Relaxed structures from a DFT study of these cases:
- cleavage on the (110) plane of RuSi (Pm-3m)
- the (110) surface of RuSi (Pm-3m); cut between atomic planes 2.06 Å apart, with Ru and Si outermost on both sides

They can include metastable forms, forms that only their symmetry keeps from distorting, and reference structures, such as a clean host or a free molecule. Many lattices were held, and may come from another functional. Learned potentials proposed many of the starting structures, and made any amorphous part.

A slab (8 Ru and 8 Si atoms), relaxed in r2SCAN with the first 4 atoms held:
16
Lattice="2.9132 0 0 0 4.1198 0 0 0 26.9" pbc="T T F"
Ru 0 0 12.43
Si 1.456 2.06 12.43
Si 1.456 0 14.49
Ru 0 2.06 14.49
Si 1.456 0 6.189
Ru 0 2.06 6.337
Si 1.456 2.06 8.258
Ru 0 0 8.365
Si 1.456 0 10.358
Ru 0 2.06 10.388
Ru 0 0 16.532
Si 1.456 2.06 16.562
Ru 0 2.06 18.555
Si 1.456 0 18.662
Ru 0 0 20.582
Si 1.456 2.06 20.731
